Relaxed structures from a DFT study of N on O's site in a stack of amorphous HfO2 and amorphous SiO2 between TiN(001) electrodes with 1.7 more O per nm²

They can include metastable forms and reference structures, such as a clean host or a free molecule. Learned potentials proposed many of the starting structures, and made any amorphous part.

A periodic cell (Hf35N66O121Si24Ti65), relaxed in r2SCAN:
311
Lattice="10.79 0 0 0 10.79 0 -0.2897 2.055 31.5144" pbc="T T T"
N 10.578 1.139 0.005
N 5.535 4.412 0.019
N 0.559 7.722 0.013
N 8.858 9.385 0.048
N 2.235 10.219 0.044
N 6.359 0.279 0.076
N 3.927 1.937 0.061
N 8.045 2.765 0.118
N 9.695 5.263 0.081
Ti 0.996 5.691 0.143
N 7.182 6.878 0.08
N 4.677 8.547 0.071
Ti 4.304 10.625 0.084
Ti 5.95 2.322 0.168
Ti 3.48 4.008 0.15
Ti 5.115 6.487 0.153
Ti 2.642 8.139 0.153
Ti 10.53 1.095 2.061
N 1.803 1.51 2.095
Ti 3.857 1.902 2.142
N 5.973 2.334 2.133
Ti 8.105 2.732 2.114
N 10.12 3.168 2.099
Ti 1.363 3.532 2.137
N 3.47 3.996 2.126
N 7.625 4.82 2.118
Ti 9.657 5.236 2.128
N 0.969 5.66 2.112
Ti 3.047 6.072 2.133
N 5.137 6.492 2.128
Ti 7.242 6.917 2.128
N 9.277 7.327 2.103
Ti 0.51 7.766 2.145
N 2.626 8.16 2.124
N 6.804 8.982 2.103
Ti 8.87 9.421 2.106
N 0.143 9.824 2.079
Ti 2.192 10.27 2.126
N 4.305 10.642 2.127
Ti 6.419 0.261 2.156
N 8.471 0.684 2.161
Ti 5.594 4.419 2.168
Ti 4.735 8.584 2.165
N 10.532 1.101 4.244
Ti 5.968 2.328 4.228
N 1.387 3.582 4.237
Ti 3.459 3.998 4.227
N 5.551 4.414 4.247
N 9.692 5.244 4.235
Ti 0.983 5.67 4.212
Ti 5.126 6.493 4.222
N 7.213 6.903 4.25
N 0.563 7.747 4.233
Ti 2.635 8.155 4.236
Ti 6.812 8.992 4.245
N 8.872 9.398 4.229
Ti 8.46 0.688 4.32
Ti 1.811 1.509 4.301
N 3.877 1.926 4.266
N 8.041 2.753 4.258
Ti 10.106 3.159 4.296
Ti 7.632 4.821 4.283
N 3.053 6.079 4.256
Ti 9.282 7.32 4.275
N 4.727 8.568 4.253
Ti 0.146 9.825 4.267
N 2.222 10.236 4.265
Ti 4.3 10.649 4.254
N 6.387 11.05 4.254
Ti 1.364 3.592 6.347
N 3.457 4.007 6.334
Ti 5.548 4.421 6.322
Ti 9.688 5.249 6.329
N 5.138 6.492 6.333
Ti 0.568 7.749 6.327
N 2.65 8.159 6.35
Ti 4.741 8.563 6.336
Ti 8.883 9.389 6.341
N 8.454 0.679 6.396
Ti 10.532 1.089 6.386
N 1.801 1.516 6.39
Ti 3.875 1.938 6.423
N 5.957 2.334 6.355
Ti 8.021 2.763 6.401
N 10.097 3.168 6.402
N 7.618 4.826 6.376
N 0.976 5.671 6.357
Ti 3.075 6.084 6.401
Ti 7.197 6.899 6.393
N 9.288 7.318 6.386
N 6.809 8.98 6.402
N 0.155 9.815 6.388
Ti 2.222 10.227 6.409
N 4.305 10.64 6.381
Ti 6.386 11.034 6.352
Ti 8.426 0.641 8.449
Ti 1.753 1.566 8.448
Ti 5.93 2.346 8.436
Ti 10.108 3.223 8.449
Ti 3.442 4.028 8.383
N 5.522 4.418 8.374
N 9.697 5.238 8.419
Ti 0.924 5.692 8.446
Ti 5.16 6.505 8.406
N 0.576 7.745 8.439
Ti 2.658 8.155 8.427
N 4.766 8.578 8.41
N 8.892 9.386 8.421
Ti 4.37 10.572 8.393
N 3.855 1.92 8.545
N 1.352 3.624 8.457
Ti 7.608 4.781 8.456
N 3.067 6.084 8.536
N 7.226 6.896 8.549
Ti 9.341 7.309 8.471
Ti 0.123 9.758 8.469
N 6.369 11.042 8.48
N 10.529 1.099 8.565
N 8.017 2.742 8.615
Ti 6.839 9.035 8.55
N 2.266 10.227 8.708
O 2.901 8.072 10.448
O 5.834 2.479 10.48
O 7.578 4.765 10.502
O 5.191 6.453 10.535
O 9.234 7.11 10.54
O 0.197 9.893 10.487
O 8.515 11.473 10.495
O 1.668 1.911 10.604
O 3.13 4.022 10.571
O 1.013 5.807 10.572
O 7.146 8.901 10.607
Hf 3.854 2.096 10.693
O 10.086 3.045 10.691
Hf 3.261 6.111 10.694
Hf 7.182 6.788 10.736
Hf 7.775 2.762 10.931
Hf 10.592 0.999 11.096
Hf 2.156 9.793 11.051
O 3.963 10.839 11.219
Hf 1.026 3.939 11.399
Hf 10.481 7.067 12.039
Hf 7.907 10.141 12.039
O 1.382 8.181 12.399
O 6.817 1.14 12.479
O 1.313 11.095 12.506
O 10.49 5.044 12.632
O 2.63 5.508 12.63
O 9.433 1.098 12.727
O 3.871 2.151 12.746
O 9.372 8.811 12.746
O 7.156 6.663 12.845
O 7.973 3.477 12.851
O 6.108 9.512 12.939
O 5.094 4.478 13.156
Hf 4.924 11.192 13.202
O 1.399 3.146 13.443
Hf 6.847 4.841 13.82
O 4.166 7.708 13.836
Hf 2.313 7.172 13.853
Hf 3.388 3.917 13.971
Hf 8.048 1.757 14.1
O 10.492 6.981 14.191
Hf 6.125 7.916 14.182
Hf 1.83 1.063 14.307
O 3.348 10.382 14.277
O 8.218 10.409 14.403
Hf 10.638 4.742 14.625
Hf 9.816 8.99 14.761
O 5.95 11.642 14.942
O 1.793 5.489 15.042
O 0.203 10.734 15.005
O 3.512 2.1 15.094
O 9.671 2.945 15.056
O 6.769 3.243 15.183
O 6.063 6.17 15.228
O 1.733 8.393 15.393
O 8.552 5.2 15.485
O 8 8.127 15.473
O 4.205 4.269 15.822
O 5.519 9.095 15.783
Hf 3.531 9.226 16.108
O 8.189 1.463 16.241
O 1.265 2.033 16.221
Hf 5.106 2.301 16.271
Hf 7.13 10.327 16.264
O 3.479 7.055 16.516
Hf 10.248 1.131 16.559
O -0.052 5.334 16.75
O 10.319 7.912 16.698
Hf 8.208 3.514 16.776
Hf 1.402 6.825 16.82
Hf 5.004 5.744 16.869
Hf 8.627 6.729 16.904
O 9.182 10.114 16.938
O 3.131 10.897 16.961
O 6.221 3.923 17.521
O 6.081 11.608 17.529
O 9.872 2.793 17.735
O 6.724 6.791 17.702
Hf 2.233 1.599 17.986
O 4.091 2.571 18.113
O 0.502 11.083 18.12
O 1.476 8.477 18.19
O 6.989 9.364 18.157
O 8.666 4.986 18.266
Hf 10.307 9.233 18.403
O 4.134 9.005 18.526
Hf 0.061 4.317 18.599
O 1.605 5.802 18.628
O 4.469 6.243 18.764
O 9.135 7.479 18.984
O 1.489 3.129 19.075
Hf 5.741 7.96 19.064
O 7.528 2.15 19.183
Hf 5.808 3.1 19.321
Hf 7.028 11.016 19.336
Hf 2.524 9.196 19.724
O 9.002 10.351 19.92
O 2.718 11.341 19.871
Hf 2.944 5.749 20.112
Hf 8.409 5.95 20.126
O 5.32 12.029 20.14
O 0.45 9.319 20.385
O 10.154 4.804 20.547
O 7.034 4.342 20.561
O 4.577 4.506 20.63
O 6.304 6.698 20.63
O 6.297 9.404 20.605
O 3.064 7.601 20.705
Si 3.913 11.723 20.894
Si 10.01 10.051 21.185
Si 5.88 5.256 21.287
O 1.725 5.133 21.57
O 4.126 10.269 21.623
O 3.734 2.162 21.925
O 10.569 11.345 21.938
Si 0.292 4.554 21.956
O 8.412 6.253 22.044
Si 5.675 9.834 22.031
O 0.364 2.985 22.298
O 9.291 9.088 22.275
O 6.512 11.15 22.495
O 5.751 5.206 22.877
Si 0.435 1.558 23.013
O 5.642 8.747 23.208
O 10.374 5.211 23.253
O 1.97 11.916 23.336
Si 3.36 1.915 23.515
O 6.566 2.803 23.506
Si 8.928 5.905 23.523
O 0.646 8.479 23.602
Si 9.819 8.664 23.765
Si 6.218 12.049 23.838
O 3.194 9.205 24.01
Si 6.416 4.32 24.084
O 4.614 11.87 24.123
O 7.881 4.96 24.333
O 9.124 7.312 24.287
O 10.491 12.218 24.443
O 3.193 3.216 24.453
Si 4.624 8.581 24.457
Si 1.765 8.896 24.703
O 4.351 7.022 24.79
O 9.549 9.822 24.848
O 7.074 11.453 25.025
O 5.416 4.277 25.359
O 1.256 10.227 25.443
Si -0.21 10.928 25.45
O 1.972 7.674 25.75
Si 3.866 3.937 25.765
O 5.152 9.227 25.844
Si 3.311 6.813 26.044
O 2.991 5.258 26.075
Si 7.198 11.636 26.643
O 7.934 2.271 26.812
O 10.28 11.348 26.945
O 3.772 3.139 27.152
O 7.894 10.266 27.159
O 5.683 11.805 27.207
O 4.021 7.412 27.382
Si 4.938 8.764 27.412
O 8.299 4.878 27.492
O 8.699 7.554 27.595
O 1.724 12.446 27.641
O 10.219 3.037 27.759
Si 8.604 3.31 27.899
Si 0.135 12.395 28.009
O 6.339 8.504 28.129
Si 7.925 8.928 28.099
O 4.186 9.944 28.247
Si 2.846 2.563 28.367
Si 8.569 6.156 28.48
Si 5.029 11.315 28.604
O 3.951 12.42 29.213
N 8.06 2.947 29.433
O 2.1 3.531 29.402
O 9.832 5.695 29.417
O 7.367 6.507 29.526
O 8.672 9.307 29.477
O -0.069 11.836 29.492
O 6.233 11.039 29.599
Ti 8.139 2.778 31.141
Ti 9.893 5.284 31.222
Ti 1.605 3.576 31.26
Ti 7.289 6.828 31.331
Ti 8.944 9.36 31.283
Ti -0.131 11.842 31.324
Ti 6.494 11.055 31.447
N 1.126 5.64 31.507
N 2.764 8.131 31.5

A periodic cell (Hf35N66O121Si24Ti65), relaxed in r2SCAN:
311
Lattice="10.79 0 0 0 10.79 0 -0.2897 2.055 31.5144" pbc="T T T"
N 5.538 4.47 0.025
Ti 7.531 4.838 0.024
N 7.184 6.882 0.049
N 0.587 7.711 0.022
N 8.872 9.38 0.014
N 2.256 10.233 0.037
N 6.397 0.305 0.055
N 3.863 1.935 0.061
N 8.142 2.748 0.142
Ti 3.558 3.979 0.126
N 9.726 5.267 0.063
Ti 1.018 5.683 0.135
Ti 5.113 6.522 0.143
Ti 2.676 8.147 0.146
N 4.695 8.572 0.057
Ti 4.329 10.707 0.071
Ti 6.405 0.345 2.081
N 8.496 0.674 2.084
Ti 10.552 1.092 2.09
N 1.831 1.519 2.096
Ti 3.945 1.93 2.073
Ti 8.055 2.747 2.122
N 10.136 3.167 2.104
Ti 1.394 3.526 2.121
N 3.495 3.998 2.106
Ti 5.597 4.336 2.123
N 7.635 4.826 2.087
Ti 9.694 5.241 2.107
N 0.994 5.656 2.104
Ti 3.069 6.069 2.123
N 5.15 6.499 2.116
Ti 7.257 6.913 2.132
N 9.29 7.319 2.083
Ti 0.532 7.766 2.142
N 2.654 8.166 2.113
N 6.813 9.003 2.09
Ti 8.884 9.388 2.129
N 0.168 9.824 2.078
Ti 2.216 10.294 2.116
N 4.328 10.665 2.107
N 5.995 2.344 2.217
Ti 4.76 8.618 2.151
N 10.55 1.102 4.232
N 1.407 3.585 4.222
Ti 3.487 3.998 4.21
N 5.564 4.416 4.229
Ti 7.637 4.824 4.21
N 9.708 5.247 4.225
Ti 1.008 5.664 4.199
N 3.072 6.082 4.243
Ti 5.139 6.505 4.221
N 7.227 6.913 4.243
N 0.581 7.747 4.224
Ti 2.665 8.158 4.226
N 4.74 8.578 4.236
Ti 6.815 8.993 4.228
N 8.888 9.396 4.222
Ti 0.175 9.832 4.247
Ti 4.322 10.66 4.236
N 6.402 11.06 4.235
Ti 8.467 0.689 4.251
Ti 1.826 1.519 4.295
N 3.898 1.929 4.25
Ti 5.984 2.328 4.316
N 8.055 2.755 4.252
Ti 10.128 3.163 4.288
Ti 9.291 7.324 4.255
N 2.242 10.241 4.255
Ti 1.382 3.598 6.333
N 3.474 4.01 6.325
Ti 5.564 4.425 6.323
Ti 9.703 5.253 6.324
N 0.99 5.672 6.346
N 5.154 6.495 6.322
Ti 0.581 7.752 6.312
N 2.667 8.162 6.339
Ti 4.761 8.57 6.323
Ti 8.892 9.391 6.321
N 8.469 0.681 6.368
Ti 10.541 1.088 6.374
N 1.817 1.518 6.383
Ti 3.884 1.943 6.42
N 5.971 2.338 6.374
Ti 8.041 2.771 6.386
N 10.112 3.171 6.384
N 7.635 4.83 6.353
Ti 3.084 6.081 6.388
Ti 7.221 6.895 6.378
N 9.302 7.321 6.369
N 6.825 8.983 6.381
N 0.17 9.818 6.372
Ti 2.242 10.227 6.393
N 4.323 10.645 6.372
Ti 6.406 11.043 6.355
Ti 8.447 0.639 8.445
Ti 1.762 1.565 8.437
Ti 5.955 2.348 8.414
Ti 10.118 3.219 8.429
N 1.366 3.625 8.446
Ti 3.446 4.031 8.378
N 5.537 4.425 8.37
N 9.708 5.243 8.41
Ti 0.937 5.696 8.436
Ti 5.176 6.499 8.388
N 0.588 7.747 8.424
Ti 2.682 8.159 8.415
N 4.776 8.581 8.403
N 8.907 9.39 8.407
Ti 4.382 10.568 8.386
N 3.87 1.922 8.542
Ti 7.631 4.795 8.461
N 3.08 6.088 8.524
N 7.239 6.897 8.536
Ti 9.353 7.305 8.459
Ti 6.852 9.041 8.519
Ti 0.131 9.763 8.455
N 6.385 11.043 8.48
N 10.541 1.097 8.553
N 8.033 2.745 8.604
N 2.28 10.229 8.696
O 2.909 8.074 10.441
O 8.524 0.686 10.489
O 5.847 2.481 10.473
O 7.594 4.771 10.496
O 5.201 6.457 10.523
O 9.244 7.115 10.53
O 0.208 9.895 10.477
O 1.68 1.905 10.594
O 3.139 4.023 10.565
O 1.024 5.807 10.56
O 7.158 8.905 10.604
Hf 3.871 2.099 10.687
O 10.098 3.042 10.685
Hf 3.272 6.112 10.682
Hf 7.189 6.803 10.726
Hf 7.785 2.769 10.919
Hf 2.166 9.796 11.043
Hf 10.6 0.998 11.092
O 3.971 10.841 11.219
Hf 1.035 3.938 11.386
Hf 10.489 7.067 12.026
Hf 7.909 10.139 12.031
O 1.389 8.183 12.389
O 6.819 1.134 12.48
O 1.317 11.095 12.503
O 10.499 5.044 12.618
O 2.642 5.512 12.623
O 9.439 1.091 12.726
O 3.884 2.154 12.743
O 9.375 8.809 12.741
O 7.977 3.474 12.841
O 7.155 6.668 12.838
O 6.108 9.507 12.936
O 5.094 4.481 13.149
Hf 4.928 11.19 13.199
O 1.404 3.145 13.436
Hf 6.849 4.842 13.805
Hf 2.313 7.168 13.844
O 4.162 7.724 13.869
Hf 3.392 3.912 13.965
Hf 8.054 1.752 14.091
O 10.499 6.978 14.18
Hf 6.134 7.917 14.187
Hf 1.827 1.059 14.307
O 3.344 10.38 14.27
O 8.216 10.403 14.41
Hf 10.645 4.744 14.611
Hf 9.812 8.984 14.754
O 5.946 11.636 14.949
O 9.676 2.95 15.047
O 1.799 5.485 15.035
O 0.198 10.725 15.007
O 3.509 2.095 15.093
O 6.771 3.242 15.168
O 6.063 6.164 15.224
O 1.731 8.379 15.392
O 8.556 5.207 15.47
O 8.001 8.117 15.471
O 4.212 4.26 15.82
O 5.529 9.094 15.789
Hf 3.535 9.212 16.08
O 8.191 1.465 16.23
O 1.264 2.014 16.228
Hf 5.11 2.298 16.269
Hf 7.128 10.333 16.281
O 3.482 7.05 16.528
Hf 10.244 1.116 16.566
Hf 8.222 3.523 16.743
O -0.05 5.321 16.744
O 10.315 7.906 16.698
Hf 1.401 6.817 16.819
Hf 5.005 5.736 16.869
Hf 8.624 6.725 16.906
O 9.168 10.11 16.957
O 3.128 10.867 16.96
O 6.235 3.893 17.523
O 6.096 11.617 17.55
O 9.861 2.781 17.732
O 6.718 6.78 17.705
Hf 2.238 1.573 17.987
O 4.09 2.548 18.109
O 0.496 11.065 18.125
O 1.465 8.454 18.203
O 6.97 9.35 18.174
O 8.665 4.977 18.257
Hf 10.301 9.219 18.412
Hf 0.06 4.3 18.593
O 1.604 5.782 18.625
O 4.131 8.989 18.558
O 4.466 6.219 18.769
O 9.128 7.462 18.987
O 1.485 3.108 19.07
Hf 5.731 7.938 19.079
O 7.531 2.101 19.259
Hf 5.818 3.059 19.319
Hf 7.015 10.981 19.374
Hf 2.515 9.162 19.737
O 8.989 10.316 19.94
O 2.704 11.309 19.879
Hf 2.938 5.713 20.11
Hf 8.403 5.928 20.126
O 5.297 11.998 20.156
O 0.442 9.295 20.398
O 10.146 4.78 20.546
O 7.033 4.318 20.562
O 4.574 4.465 20.622
O 6.297 6.669 20.636
O 3.053 7.561 20.715
O 6.277 9.37 20.653
Si 3.891 11.691 20.908
Si 10.002 10.02 21.2
Si 5.87 5.224 21.282
O 1.715 5.098 21.569
O 4.1 10.244 21.657
O 3.696 2.131 21.936
Si 0.279 4.524 21.955
O 8.41 6.242 22.046
O 10.551 11.313 21.96
Si 5.647 9.811 22.074
O 0.348 2.954 22.301
O 9.289 9.052 22.291
O 6.487 11.134 22.524
O 5.728 5.183 22.873
Si 0.409 1.535 23.029
O 10.358 5.176 23.255
O 5.61 8.758 23.287
O 1.94 11.889 23.373
Si 3.329 1.894 23.526
O 6.552 2.788 23.536
Si 8.919 5.886 23.524
O 0.646 8.502 23.646
Si 9.813 8.649 23.786
Si 6.193 12.037 23.862
Si 6.389 4.313 24.09
O 3.184 9.249 24.136
O 4.589 11.867 24.146
O 7.855 4.956 24.334
O 9.137 7.284 24.303
O 3.159 3.212 24.438
Si 4.604 8.577 24.546
O 10.449 12.208 24.454
O 4.293 7.017 24.833
Si 1.737 8.917 24.778
O 9.505 9.807 24.862
O 7.043 11.441 25.057
O 5.376 4.277 25.361
O 1.192 10.232 25.523
Si 10.513 10.927 25.475
Si 3.822 3.929 25.753
O 1.922 7.676 25.809
O 5.153 9.148 25.961
O 2.929 5.236 26.072
Si 3.25 6.791 26.08
Si 7.078 11.525 26.684
O 7.803 2.132 27.009
O 10.157 11.367 26.953
O 3.724 3.119 27.135
O 7.757 10.134 27.162
O 5.535 11.692 27.169
O 8.202 4.77 27.422
O 3.952 7.346 27.444
Si 4.859 8.7 27.525
O 1.598 12.508 27.599
O 8.451 7.428 27.698
O 10.017 2.954 28.03
Si 8.414 3.254 28.02
Si 0.038 12.348 28.065
Si 7.803 8.862 28.183
Si 2.763 2.564 28.337
O 6.214 8.459 28.345
O 4.083 9.892 28.327
Si 8.346 5.998 28.498
Si 4.93 11.281 28.615
O 3.858 12.407 29.185
O 2.051 3.553 29.371
O 9.644 5.631 29.425
N 7.632 3.203 29.526
O 7.042 6.017 29.507
O 8.65 9.275 29.48
O -0.044 11.701 29.512
O 6.19 11.091 29.567
Ti 6.462 4.283 30.453
Ti 1.569 3.594 31.227
Ti 9.882 5.288 31.219
Ti 8.96 9.363 31.297
Ti 6.49 11.036 31.429
Ti -0.078 11.821 31.354
Ti 8.237 2.662 31.46
N 10.294 3.174 31.484
N 1.136 5.64 31.49
N 2.787 8.141 31.491
